Relaxed crystal structures

Rb2NaRhF6 (Fm-3m), relaxed in r2SCAN:
{"group": "Fm-3m", "cell": {"a": 8.467}, "sites": [["Rb", "8c", 0.25, 0.25, 0.25], ["Na", "4a", 0, 0, 0], ["Rh", "4b", 0.5, 0.5, 0.5], ["F", "24e", 0.2653, 0, 0]]}

Rb2CuScF6 (Fm-3m), relaxed in r2SCAN:
{"group": "Fm-3m", "cell": {"a": 8.502}, "sites": [["Rb", "8c", 0.25, 0.25, 0.25], ["Cu", "4a", 0, 0, 0], ["Sc", "4b", 0.5, 0.5, 0.5], ["F", "24e", 0.2625, 0, 0]]}

Rb2ScGaF6 (Fm-3m), relaxed in r2SCAN:
{"group": "Fm-3m", "cell": {"a": 8.961}, "sites": [["Rb", "8c", 0.25, 0.25, 0.25], ["Ga", "4a", 0, 0, 0], ["Sc", "4b", 0.5, 0.5, 0.5], ["F", "24e", 0.2754, 0, 0]]}
